Relaxed surfaces of AlScW3O12 (P213)

Miller indices refer to the conventional cell with roughly a = 10.6 Å. A slab's termination, or an adsorbate's site, needn't be the most stable one. Unless it was free, the lattice is the bulk crystal's, which may come from another functional.

A (111) slab (8 Al, 96 O, 8 Sc and 24 W atoms), relaxed in r2SCAN with the first 59 atoms held:
136
Lattice="14.9957 0 0 7.4978 12.9866 0 0 0 28.5143" pbc="T T F"
O 15.657 5.225 11.762
O 11.693 9.801 11.762
O 17.638 10.947 11.762
W 8.866 2.027 12.204
W 4.82 4.295 12.204
W 8.807 6.665 12.204
O 13.877 7.45 12.255
O 16.601 8.293 12.255
O 14.509 10.231 12.255
O 14.55 2.853 12.406
Al 16.316 3.567 12.427
Al 9.926 10.06 12.427
O 20.246 11.174 12.406
O 10.191 11.946 12.406
Al 18.745 12.347 12.427
O 4.629 1.094 12.646
O 11.734 3.461 12.646
O 6.131 8.431 12.646
O 9.872 0.652 12.701
O 3.126 4.111 12.701
O 9.495 8.223 12.701
O 12.53 0.705 12.85
O 1.843 1.783 12.85
O 8.12 10.499 12.85
W 3.042 0.519 13.189
W 13.025 2.375 13.189
W 6.427 10.093 13.189
O 8.605 3.234 13.485
O 5.997 3.917 13.485
O 7.892 5.835 13.485
Sc 14.996 8.658 13.572
O 16.051 4.175 14.213
O 10.586 9.985 14.213
O 18.35 11.813 14.213
Al 7.498 4.329 14.583
O 15.607 7.018 14.646
O 13.27 8.948 14.646
O 16.11 10.007 14.646
O 3.137 0.316 14.942
O 13.154 2.559 14.942
O 6.203 10.112 14.942
W 15.703 5.433 15.423
W 11.849 9.658 15.423
W 17.435 10.882 15.423
O 7.407 2.794 15.71
O 8.873 5.017 15.71
O 6.214 5.175 15.71
O 14.116 5.113 16.146
O 18.505 9.668 16.146
O 12.366 11.192 16.146
O 16.902 5.535 16.727
O 11.338 8.569 16.727
O 16.747 11.87 16.727
O 5.474 0.959 16.761
Sc 13.252 3.322 16.846
O 11.428 4.262 16.761
O 5.591 7.766 16.761
Sc 20.489 9.815 16.846
Sc 11.247 12.836 16.846
Sc 0 0 7.737
O 13.179 0.303 8.207
O 10.344 0.93 8.22
O 1.171 1.422 8.207
O 3.131 3.563 8.22
O 9.018 8.493 8.22
O 8.144 11.262 8.207
W 11.742 0.939 9.199
W 2.44 2.348 9.199
W 8.311 9.699 9.199
O 15.069 6.968 9.635
O 13.495 9.439 9.635
O 16.423 9.566 9.635
O 3.714 1.193 9.696
O 12.105 2.62 9.696
O 6.674 9.174 9.696
O 12.929 5.265 10.532
O 18.967 8.564 10.532
O 13.091 12.144 10.532
O 16.684 3.074 10.63
O 9.316 9.987 10.63
O 18.987 12.912 10.63
Sc 5.462 1.085 10.813
O 9.645 2.862 10.85
O 5.154 3.203 10.85
Sc 11.325 4.188 10.813
O 7.695 6.922 10.85
Sc 5.706 7.714 10.813
W 14.393 6.248 11.025
W 17.383 9.341 11.025
W 13.21 10.384 11.025
O 7.332 1.413 11.548
O 10.105 5.643 11.548
O 5.056 5.93 11.548
O 15.354 2.675 17.024
O 9.635 11.339 17.024
O 19.998 11.959 17.024
W 6.87 1.994 17.226
W 9.834 4.952 17.226
W 5.79 6.04 17.226
O 2.7 1.432 17.774
O 12.406 1.622 17.774
O 7.388 9.933 17.774
O 8.037 0.866 18.083
O 4.229 5.593 18.083
O 10.227 6.527 18.083
O 6.202 3.195 18.252
O 9.128 3.774 18.252
O 7.163 6.018 18.252
W 12.096 0.012 18.383
W 1.46 2.505 18.383
Al 17.46 5.892 18.397
Al 11.369 7.907 18.397
W 8.937 10.47 18.383
Al 16.159 12.174 18.397
O 12.763 6.791 18.734
O 17.728 7.658 18.734
O 14.495 11.524 18.734
O 13.774 3.995 18.753
O 19.645 9.931 18.753
O 11.568 12.047 18.753
O 17.194 4.02 18.898
O 9.88 9.073 18.898
O 17.913 12.881 18.898
O 15.724 6.118 19.057
O 12.432 9.297 19.057
O 16.831 10.559 19.057
W 14.013 5.666 19.408
W 18.078 9.302 19.408
W 12.896 11.005 19.408
O 15.64 1.559 19.758
O 8.525 11.649 19.758
O 20.822 12.765 19.758
Al 0 0 19.931
O 13.828 5.569 21.099
O 18.255 9.191 21.099
O 12.905 11.214 21.099

A (100) slab (4 Al, 48 O, 4 Sc and 12 W atoms), relaxed in r2SCAN with the first 28 atoms held:
68
Lattice="10.6035 0 0 0 10.6035 0 0 0 26.625" pbc="T T F"
O 8.283 0.376 11.166
O 7.392 8.257 11.176
O 1.757 10.428 11.175
O 7.359 2.687 11.783
W 5.633 3.118 11.845
Sc 6.535 6.535 11.895
Al 8.886 1.717 12.379
O 5.477 4.788 12.419
O 2.687 6.424 12.718
O 8.257 5.817 12.752
W 1.184 10.272 12.845
O 10.228 0.505 12.982
O 4.787 2.09 13.008
O 9.482 3.245 13.349
O 1.122 8.547 13.276
O 0.376 5.806 13.643
O 5.817 7.392 13.617
W 9.42 4.97 13.78
O 2.347 0.515 13.873
O 7.916 1.122 13.906
Al 1.717 7.019 14.246
O 5.127 10.09 14.206
Sc 4.069 1.233 14.73
O 3.245 7.989 14.842
W 4.97 8.42 14.78
O 3.212 2.955 15.448
O 8.846 5.127 15.45
O 2.32 5.677 15.459
O 6.241 6.503 7.118
O 4.472 4.347 8.062
O 9.992 3.101 8.258
W 5.357 5.929 8.46
O 0.481 0.513 8.687
O 7.331 9.776 8.758
O 4.063 7.064 8.889
W 0.334 2.196 9.34
O 2.049 2.827 9.29
Al 3.562 3.66 9.378
Sc 1.074 9.399 9.552
O 6.396 5.74 9.944
O 9.891 8.856 9.869
W 8.197 9.492 10.204
O 4.802 2.789 10.281
O 1.925 7.77 10.319
O 3.185 5 10.439
O 10.132 2.229 10.945
W 3.185 6.709 11.035
O 4.718 7.506 11.339
O 5.886 2.204 15.286
W 7.418 1.407 15.59
O 0.472 7.53 15.68
O 7.419 10.302 16.186
O 8.679 2.468 16.306
O 5.802 8.091 16.344
W 2.407 4.19 16.421
O 4.207 0.438 16.681
O 0.712 3.554 16.756
Sc 9.53 4.097 17.073
Al 7.041 8.962 17.247
W 10.27 7.497 17.285
O 8.554 8.129 17.335
O 6.54 1.762 17.736
O 3.273 4.474 17.867
O 10.123 5.815 17.938
W 5.247 0.627 18.164
O 0.612 8.403 18.367
O 6.132 9.649 18.563
O 4.363 1.202 19.506

A (201) slab (12 Al, 144 O, 12 Sc and 36 W atoms), relaxed in r2SCAN with the first 142 atoms held:
204
Lattice="10.6035 0 0 0 23.7102 0 0 0 33.2718" pbc="T T F"
O 7.916 6.665 11.741
O 4.788 13.349 11.651
O 0.175 17.842 11.737
O 2.614 21.787 12.046
O 5.477 10.61 12.051
O 10.09 15.104 12.137
O 9.482 8.814 12.192
W 8.42 15.687 12.254
O 7.649 22.315 12.348
O 5.806 2.499 12.378
Sc 6.535 12.407 12.363
O 10.089 20.519 12.417
Sc 4.069 6.397 12.528
O 7.392 14.268 12.49
O 10.428 23.383 12.51
W 10.272 1.424 12.743
O 8.257 11.381 12.808
O 8.547 1.837 12.881
O 2.687 11.939 13.05
W 0.331 19.079 12.997
Al 3.584 20.571 13.146
O 4.926 21.925 13.15
O 2.057 19.437 13.245
W 7.485 5.949 13.312
W 9.42 10.164 13.349
O 7.622 4.18 13.363
O 1.757 16.211 13.46
O 3.544 4.669 13.617
O 0.376 10.973 13.601
W 6.485 22.612 13.646
O 5.815 6.392 13.709
O 8.283 16.707 13.699
Al 7.019 2.438 13.847
O 3.212 7.615 13.94
O 6.424 0.638 14.032
O 4.797 19.432 14.077
O 0.515 1.823 14.244
O 5.817 12.403 14.286
O 1.122 13.588 14.498
O 10.099 18.504 14.453
O 8.513 6.611 14.589
Al 1.717 11.788 14.682
O 0.513 7.834 14.821
O 2.982 21.229 14.831
O 5.677 3.253 14.929
O 8.846 9.557 14.913
W 1.184 15.324 14.884
O 7.059 21.726 15.07
W 4.118 4.062 15.18
W 2.183 8.277 15.217
O 2.32 10.046 15.167
O 7.359 18.499 15.284
O 10.228 16.011 15.38
Al 8.886 17.365 15.383
O 7.989 2.288 15.48
W 5.633 18.857 15.533
O 3.245 12.389 15.649
O 2.955 2.845 15.722
W 4.97 12.803 15.786
Sc 9.37 7.83 16.002
O 5.127 14.553 16.02
O 2.09 23.668 16.039
O 4.787 17.417 16.113
Sc 1.233 1.82 16.167
O 0.505 11.727 16.152
O 2.347 15.621 16.182
O 4.18 5.413 16.338
W 3.118 22.25 16.276
O 4.788 22.833 16.393
O 0.175 3.616 16.479
O 7.916 16.149 16.483
O 2.614 7.561 16.788
O 5.477 20.094 16.793
O 10.09 0.878 16.879
O 9.482 18.298 16.934
W 8.42 1.461 16.996
O 7.649 8.089 17.09
O 5.806 11.983 17.12
Sc 6.535 21.891 17.105
O 7.392 0.042 17.232
O 10.089 6.293 17.159
O 10.428 9.157 17.252
Sc 4.069 15.881 17.27
W 10.272 10.908 17.485
O 8.547 11.321 17.623
O 8.257 20.865 17.55
W 0.331 4.853 17.739
O 2.687 21.423 17.792
Al 3.584 6.345 17.888
O 4.926 7.699 17.892
O 2.057 5.211 17.987
O 7.622 13.664 18.105
W 7.485 15.433 18.054
W 9.42 19.648 18.091
O 1.757 1.985 18.202
O 0.376 20.457 18.343
O 8.283 2.481 18.441
W 6.485 8.386 18.388
O 3.544 14.153 18.359
O 5.815 15.876 18.451
Al 7.019 11.922 18.589
O 3.212 17.099 18.682
O 4.797 5.206 18.819
O 6.424 10.122 18.774
O 0.515 11.307 18.986
O 5.817 21.887 19.028
O 10.099 4.278 19.195
O 1.122 23.072 19.24
O 8.513 16.095 19.331
Al 1.717 21.272 19.424
W 1.184 1.098 19.626
O 2.982 7.003 19.573
O 0.513 17.318 19.563
O 5.677 12.737 19.671
O 8.846 19.041 19.655
O 7.059 7.499 19.812
W 4.118 13.546 19.922
O 2.32 19.53 19.909
O 7.359 4.273 20.027
W 2.183 17.761 19.959
O 10.228 1.785 20.122
Al 8.886 3.139 20.125
O 7.989 11.772 20.222
W 5.633 4.631 20.275
O 3.245 21.873 20.391
O 2.955 12.329 20.464
W 4.97 22.287 20.528
Sc 9.37 17.314 20.744
O 5.127 0.327 20.762
O 2.09 9.442 20.781
O 2.347 1.395 20.924
O 4.787 3.191 20.855
Sc 1.233 11.304 20.909
O 0.505 21.211 20.894
W 3.118 8.024 21.018
O 4.788 8.607 21.135
O 4.18 14.897 21.08
O 7.916 1.923 21.225
O 0.175 13.1 21.221
O 5.477 5.868 21.535
O 2.614 17.045 21.53
O 10.09 10.362 21.621
O 8.753 1.33 7.414
O 2.071 6.717 8.713
O 0.651 1.913 8.783
W 9.433 1.659 8.951
O 3.188 21.96 9.245
O 5.041 9.878 9.327
O 5.868 2.995 9.562
O 8.763 3.113 9.578
O 1.21 4.323 9.881
Al 1.648 2.468 10.135
W 1.237 6.096 10.057
O 0.463 21.873 10.083
O 9.07 0.246 10.161
O 10.195 7.012 10.153
O 2.867 11.769 10.221
O 7.516 8.922 10.375
O 2.117 0.595 10.503
W 2.118 22.519 10.453
O 3.278 2.897 10.709
Al 8.842 7.837 10.84
W 5.741 9.323 10.771
O 7.973 16.536 10.831
W 5.017 3.34 10.99
Sc 9.417 22.338 11.145
O 2.123 14.364 11.202
O 5.126 5.115 11.317
O 4.855 7.915 11.358
O 0.46 2.405 11.511
O 2.254 6.433 11.495
W 3.085 12.822 11.54
Sc 1.109 15.977 11.597
Sc 6.41 7.734 21.674
W 8.386 10.888 21.732
O 7.556 17.277 21.777
O 5.762 21.305 21.761
O 10.157 15.795 21.913
O 10.428 18.596 21.955
Sc 4.115 1.372 22.127
O 7.425 9.346 22.07
W 10.319 20.371 22.281
O 2.671 7.174 22.44
Al 3.54 15.873 22.432
W 0.44 14.387 22.501
O 8.58 20.813 22.563
W 7.42 1.191 22.819
O 7.419 23.115 22.769
O 2.214 14.788 22.897
O 8.168 11.941 23.051
O 4.893 16.698 23.119
Al 6.95 21.243 23.137
O 3.769 23.464 23.111
O 5.765 1.837 23.188
W 6.539 17.614 23.215
O 6.512 19.388 23.39
O 3.462 20.597 23.694
O 0.567 20.715 23.709
O 10.343 13.832 23.945
O 8.49 1.75 24.027
W 4.132 22.051 24.321
O 5.952 21.797 24.488
O 7.372 16.993 24.558
O 3.451 22.38 25.858
